Relaxed structures: amorphous Al56Si44 oxynitride with 34% N

A learned potential made each cell by melting and quenching, and set its density. DFT then relaxed only the atoms.

A cell of the glass (Al18N16O31Si14), relaxed in r2SCAN:
79
Lattice="9.7968 0 0 0 9.7968 0 0 0 9.7968" pbc="T T T"
O 6.22 0.501 0.358
Si 0.457 0.391 0.454
Al 7.449 8.904 0.592
Si 4.605 3.445 0.735
O 6.243 7.576 0.673
O 8.639 0.44 0.839
O 1.015 1.829 1.048
O 3.863 4.861 0.962
Al 4.539 0.418 1.225
O 6.201 3.385 1.227
Al 0.138 3.59 1.225
O 1.323 9.087 1.312
Al 7.381 1.729 1.381
N 3.82 2.077 1.408
Al 4.568 7.567 1.388
N 0.364 5.595 1.48
Al 2.294 5.372 1.551
O 2.802 7.017 1.873
Si 2.295 2.172 2.09
N 8.458 3.043 2.094
O 1.805 3.743 2.175
Si 7.186 4.053 2.526
O 4.318 9.084 2.524
Al 1.774 8.218 2.745
O 6.671 0.852 2.778
N 7.705 5.689 2.826
Si 9.322 6.037 2.908
O 5.113 6.805 3.055
O 2.055 1.349 3.426
N 0.01 7.629 3.47
N 6.022 4.043 3.765
O 9.032 0.443 3.888
Al 4.334 8.063 3.941
Al 6.249 5.849 3.995
Si 7.401 0.672 4.205
O 0.343 5.332 4.269
N 2.557 7.979 4.457
Si 9.012 8.752 4.537
O 4.318 2.048 4.733
N 7.341 8.812 4.894
Al 2.617 1.968 4.975
Si 5.628 2.951 4.976
Al 1.058 7.054 5.044
N 7.056 1.95 5.256
O 1.785 3.416 5.427
O 4.834 8.796 5.519
Si 0.614 4.435 5.671
N 6.102 6.42 5.735
O 0.182 8.474 5.876
Al 3.114 8.98 5.947
O 2.196 0.656 6.116
Si 6.307 8.086 6.108
O 1.132 5.871 6.428
Si 8.165 2.347 6.505
N 5.476 3.73 6.481
N 9.069 3.864 6.515
O 9.164 1.13 6.58
Si 5.325 5.378 6.908
Al 0.676 0.155 6.982
O 3.738 5.646 6.995
O 2.652 8.135 7.377
O 5.251 1.142 7.577
Al 2.381 6.399 7.58
Si 5.708 2.68 7.812
N 6.513 8.338 7.765
N 7.445 2.785 8.081
Si 8.657 4.041 8.21
O 5.921 5.613 8.385
O 8.468 5.642 8.612
Al 5.374 9.522 8.564
N 0.942 9.771 8.732
Al 7.002 6.871 8.86
O 4.721 3.203 8.964
O 1.592 6.756 9.13
O 0.049 3.688 9.249
Al 2.283 8.596 9.164
Al 9.706 6.437 9.691
O 8.568 7.753 9.732
N 3.999 8.927 9.73

A cell of the glass (Al18N16O31Si14), relaxed in r2SCAN:
79
Lattice="9.7968 0 0 0 9.7968 0 0 0 9.7968" pbc="T T T"
O 0.243 1.316 0.114
O 5.967 0.565 0.314
Si 5.94 2.2 0.283
O 7.405 2.852 0.34
Al 4.962 6.377 0.462
Al 9.072 2.735 0.691
O 0.072 4.277 0.695
Al 7.895 7.377 0.896
O 6.113 7.622 1.174
N 1.45 6.688 1.274
Al 3.033 0.741 1.479
O 5.007 2.676 1.537
Al 9.739 0.306 1.573
O 4.21 5.33 1.661
Si 0.429 5.344 1.845
Al 6.132 9.512 1.814
N 8.535 8.775 1.855
O 1.646 9.399 1.973
O 2.482 2.306 2.078
Al 3.745 3.617 2.214
N 8.602 6.128 2.272
O 4.322 9.724 2.437
N 9.238 1.931 2.468
Si 1.785 7.79 2.556
O 6.767 0.795 3.01
Al 1.025 2.624 3.112
N 1.178 4.495 3.119
Si 8.83 7.723 3.186
N 3.27 7.513 3.322
Al 4.282 5.986 3.354
Si 7.873 1.778 3.617
Al 7.619 5.098 3.593
O 0.588 7.707 3.649
Si 3.878 8.982 3.907
N 3.763 4.288 4.037
N 7.116 3.294 4.135
N 5.959 5.859 4.142
O 7.879 7.827 4.434
O 2.692 0.051 4.64
Si 2.076 4.251 4.592
O 8.677 1.003 4.835
N 1.773 2.562 4.809
Al 5.483 4.062 4.762
N 5.212 8.863 4.907
O 8.71 5.076 4.957
Al 6.347 7.415 5.108
Si 2.683 1.405 5.572
O 4.379 1.592 5.778
N 1.585 5.2 5.891
Si 5.365 0.272 6.077
Al 7.844 3.899 6.098
Al 9.685 5.769 6.223
O 6.825 0.651 6.532
Si 8.431 1.039 6.461
O 6.036 4.085 6.49
O 3.516 6.914 6.71
O 9.576 7.391 6.673
O 8.59 2.577 6.865
O 6.274 7.337 6.917
Si 2.654 5.611 7.097
O 2.348 1.213 7.2
O 8.381 5.137 7.345
O 3.663 4.368 7.361
N 9.359 0.123 7.514
O 4.639 9.51 7.508
Al 4.637 7.715 7.708
Si 5.167 4.138 7.949
Al 7.234 6.26 7.979
Si 9.505 8.309 7.953
Al 3.911 1.235 8.242
Al 1.168 0.524 8.545
O 1.824 5.864 8.492
N 5.087 2.597 8.64
N 5.762 5.517 8.847
O 8.255 7.44 8.945
N 1.115 8.464 8.912
O 3.715 7.429 9.42
Si 1.99 7.148 9.474
O 2.878 0.745 9.554

A cell of the glass (Al18N16O31Si14), relaxed in r2SCAN:
79
Lattice="9.7968 0 0 0 9.7968 0 0 0 9.7968" pbc="T T T"
Al 5.225 5.346 0.173
N 6.961 1.06 0.371
Si 5.176 0.902 0.602
Si 7.959 6.761 0.729
N 8.298 8.44 0.673
O 4.646 9.172 0.799
O 6.402 6.382 0.887
Si 8.103 2.275 0.992
O 4.346 4.139 1.033
Al 1.37 0.924 1.53
O 2.132 2.7 1.451
O 9.321 1.25 1.646
Si 3.735 3.007 1.941
O 8.943 6.206 1.946
Al 3.702 8.332 2.046
N 4.656 1.624 2.092
O 7.521 3.259 2.13
O 3.622 6.549 2.097
Al 8.382 9.512 2.169
N 1.988 9.144 2.338
O 0.795 4.406 2.96
O 7.047 0.46 3.141
Si 4.193 5.578 3.243
O 5.756 5.355 3.267
Si 9.633 5.705 3.312
Al 5.287 0.524 3.424
N 3.529 3.878 3.517
Al 7.108 4.303 3.458
O 4.751 8.607 3.532
Si 1.065 8.575 3.681
N 9.286 9.072 3.713
O 1.711 1.92 3.951
Si 1.776 3.545 3.96
O 1.033 6.798 3.968
N 8.411 5.274 4.38
Al 8.042 0.23 4.648
O 3.817 6.344 4.704
O 6.397 3.356 4.856
N 4.407 1.25 4.976
Al 2.533 0.897 5.143
Al 4.641 3.085 5.079
Al 5.186 7.785 5.147
O 1.937 8.989 5.1
Al 2.146 5.955 5.309
O 8.459 1.772 5.402
N 1.672 4.22 5.478
N 6.664 9.203 5.554
Si 7.995 5.732 5.978
O 6.461 6.576 5.956
Si 7.379 2.712 6.129
Si 5.414 0.39 6.253
N 4.349 8.86 6.547
N 8.84 7.011 6.743
O 1.804 1.549 6.761
O 4.073 3.442 6.788
Al 7.285 8.009 6.843
Al 2.682 8.344 6.788
Al 2.282 3.289 6.891
N 7.937 4.196 6.933
N 6.222 1.784 6.997
N 2.147 6.577 6.981
Al 0.479 7.204 7.834
O 1.325 8.821 7.804
Al 0.749 0.631 8.021
Al 5.231 2.819 8.112
O 8.856 0.336 8.253
O 6.717 8.658 8.336
O 1.942 4.065 8.484
Si 2.434 5.774 8.504
Si 7.938 4.331 8.681
O 3.962 5.883 8.896
O 6.261 4.101 8.97
O 4.451 1.729 9.196
O 8.319 5.841 9.179
Si 7.708 9.53 9.248
O 1.194 6.428 9.294
O 1.311 1.335 9.511
N 8.944 3.231 9.587
Al 1.035 3.099 9.751

A cell of the glass (Al18N16O31Si14), relaxed in r2SCAN:
79
Lattice="9.7968 0 0 0 9.7968 0 0 0 9.7968" pbc="T T T"
N 0.103 5.426 0.032
O 8.93 2.376 0.202
Al 7.036 8.134 0.164
N 2.528 3.483 0.595
O 5.324 3.525 0.581
Si 0.041 7.049 0.606
Al 2.005 1.826 0.855
O 3.507 0.812 0.952
Al 1.696 5 1.17
O 6.193 7.011 1.208
Si 3.966 3.864 1.445
O 3.629 5.537 1.401
N 8.541 7.91 1.415
Si 8.994 2.095 1.84
O 1.141 6.861 1.811
Al 4.686 6.733 2.063
N 8.004 0.809 2.283
N 0.793 1.676 2.263
O 3.839 8.113 2.514
Al 3.827 9.766 2.499
O 8.458 3.417 2.619
Al 7.299 6.945 2.664
Si 8.653 9.091 2.682
O 1.52 4.7 2.993
N 3.975 3.541 3.143
O 5.139 0.847 3.324
O 8.685 5.871 3.42
Al 0.725 6.19 3.412
O 5.829 6.17 3.389
O 0.305 9.16 3.484
Al 6.823 0.622 3.668
Si 1.041 0.849 3.737
N 7.326 8.541 3.699
O 2.705 0.741 3.776
Si 8.365 4.292 3.966
Al 4.048 2.049 4.084
Al 2.877 4.598 4.306
O 6.877 4.182 4.578
Si 5.911 5.501 4.895
O 1.663 6.336 4.851
O 9.518 4.003 5.059
N 0.388 1.385 5.304
N 7.331 1.148 5.369
N 4.315 5.348 5.418
Al 7.036 8.244 5.54
O 4.605 2.006 5.794
N 2.345 3.34 5.769
N 6.888 6.471 5.908
Si 8.792 0.632 6.026
Si 0.673 3.026 5.97
O 8.661 8.767 6.12
Al 1.47 6.668 6.519
Al 5.983 1.112 6.58
O 5.721 9.112 6.581
Si 3.541 2.759 6.87
O 1.186 8.375 6.973
Si 4.12 5.547 7.109
O 9.694 6.09 7.223
O 2.64 5.958 7.524
O 4.463 3.959 7.64
Si 6.872 6.217 7.637
Al 9.281 7.891 7.63
O 8.889 0.86 7.678
N 0.156 3.303 7.658
O 3.294 1.688 8.016
N 5.203 6.471 8.012
Al 5.032 8.273 8.044
O 5.881 1.796 8.235
N 7.455 4.671 8.214
Si 9.227 4.836 8.316
N 7.695 7.508 8.409
Al 1.775 9.169 8.444
O 3.497 9.036 8.478
Si 9.679 1.92 8.632
Al 5.996 3.548 8.764
Al 4.44 0.779 9.149
O 1.15 0.977 9.186
O 0.531 8.146 9.272
O 5.735 9.24 9.443

A cell of the glass (Al18N16O31Si14), relaxed in r2SCAN:
79
Lattice="9.7968 0 0 0 9.7968 0 0 0 9.7968" pbc="T T T"
Al 5.585 1.021 0.049
O 1.221 3.143 0.072
Si 0.161 7.342 0.062
Si 8.066 0.033 0.196
O 8.634 8.28 0.272
N 2.356 0.952 0.422
O 4.719 2.607 0.443
Si 0.771 1.62 0.749
O 8.618 3.96 0.811
Al 4.665 5.748 1.435
O 0.442 6.565 1.448
N 4.772 0.096 1.48
N 7.24 0.749 1.464
Si 3.211 0.483 1.851
O 6.124 4.734 1.938
Al 5.075 3.304 2.003
O 3.59 4.41 2.183
Al 7.903 4.461 2.238
N 0.448 1.316 2.438
O 4.264 7.103 2.365
Si 6.017 0.573 2.567
O 2.406 8.924 2.601
O 3.127 1.636 2.991
Si 0.229 6.524 3.043
O 1.222 3.771 3.331
Al 0.835 9.524 3.254
N 5.73 2.215 3.354
N 8.598 5.694 3.372
Si 3.162 7.56 3.421
O 8.419 3.012 3.474
Si 2.582 4.645 3.522
Si 0.201 2.546 3.611
N 1.954 6.274 3.575
O 9.708 8.057 3.605
O 5.979 9.476 3.93
Al 4.094 2.235 4.323
Al 7.049 2.763 4.597
O 6.178 6.616 4.556
N 3.69 4.065 4.748
Si 7.663 5.956 4.818
N 3.743 8.07 4.936
O 1.145 9.514 4.97
O 0.385 2.079 5.183
Si 4.939 9.286 5.178
Al 5.214 5.342 5.304
N 6.89 4.417 5.369
N 4.226 1.016 5.644
Al 9.787 8.084 5.601
N 8.684 6.667 5.95
Si 0.727 0.778 6.136
O 7.245 2.02 6.256
O 6.015 9.054 6.435
O 1.424 4.768 6.483
Al 3.047 7.298 6.537
O 9.082 9.716 6.487
Al 3.029 4.305 6.586
O 1.279 7.371 6.605
N 4.197 5.782 6.824
Al 7.385 0.385 6.953
Al 0.156 5.801 6.975
Si 3.514 1.393 7.14
Al 7.354 3.774 7.061
N 1.895 0.734 7.322
N 3.435 2.961 7.699
O 8.96 4.046 7.655
O 3.591 8.273 7.901
O 6.204 4.462 8.133
Al 5.376 8.692 8.116
Si 5.176 5.703 8.293
O 4.386 0.625 8.414
O 5.932 7.113 8.571
N 6.889 0.162 8.719
Al 2.396 9.395 8.711
O 0.071 6.036 8.84
Al 9.595 4.257 9.273
Al 3.055 2.715 9.457
O 1.372 8.27 9.482
O 9.396 0.978 9.628
O 4.229 5.443 9.6

A cell of the glass (Al18N16O31Si14), relaxed in r2SCAN:
79
Lattice="9.7968 0 0 0 9.7968 0 0 0 9.7968" pbc="T T T"
Al 5.549 0.706 0.109
O 4.09 7.315 0.213
Al 1.86 5.01 0.354
N 0.008 5.635 0.444
Si 2.753 1.708 0.722
O 2.712 3.38 0.76
N 6.618 9.236 0.895
Al 8.992 3.895 1.058
Al 1.088 9.061 1.228
N 4.314 1.323 1.274
Si 6.48 5.151 1.528
N 1.453 1.058 1.628
Al 3.76 6.911 1.842
O 2.56 5.554 1.893
N 7.33 6.613 1.901
N 7.441 3.855 2.011
Si 6.629 8.148 2.133
O 9.427 8.529 2.051
Al 3.629 4.189 2.18
O 4.961 5.35 2.209
O 2.215 8.002 2.17
O 0.432 3.535 2.274
Al 9.145 6.718 2.263
O 5.048 7.944 2.732
Si 0.674 2.049 2.839
Si 4.609 1.577 2.915
O 8.939 1.387 3.14
O 6.127 1.389 3.325
Al 7.442 2.555 3.292
O 3.952 2.98 3.331
O 7.38 8.658 3.57
Al 9.094 9.445 3.687
O 3.686 0.41 3.802
Si 1.606 7.772 3.775
N 0.233 6.743 3.955
Al 4.323 8.548 4.188
N 1.129 9.337 4.254
N 1.463 2.198 4.416
O 3.04 7.44 4.468
Si 2.247 0.721 4.733
O 7.512 3.224 4.858
Al 7.083 8.392 5.289
Al 1.38 3.646 5.569
O 5.369 8.751 5.598
O 8.404 9.534 5.563
Al 9.442 6.301 5.682
O 9.576 4.474 5.813
O 2.723 4.733 5.857
O 7.644 6.858 5.948
O 3.184 0.703 6.191
Si 8.176 3.539 6.257
Si 9.032 0.433 6.932
N 8.701 2.117 7.041
N 0.855 0.012 7.131
Al 4.33 9.203 7.052
O 1.827 3.024 7.277
N 0.326 6.935 7.324
Si 3.067 4.243 7.375
N 7.273 4.398 7.379
Al 2.062 1.306 7.516
Al 6.878 6.134 7.457
N 3.017 8.09 7.645
O 4.437 3.464 7.687
O 5.24 6.672 7.687
Si 1.349 8.278 7.697
O 5.483 9.522 8.341
N 8.257 0.119 8.413
Al 5.963 3.734 8.486
Si 3.808 6.811 8.508
N 2.792 5.408 8.599
Si 8.135 1.813 8.677
O 7.863 7.109 8.74
Si 9.524 6.789 8.935
O 2.756 1.071 9.045
Al 7.085 8.724 9.044
O 6.525 2.11 9.1
O 0.764 8.147 9.405
O 9.074 2.627 9.68
O 6.053 4.911 9.764
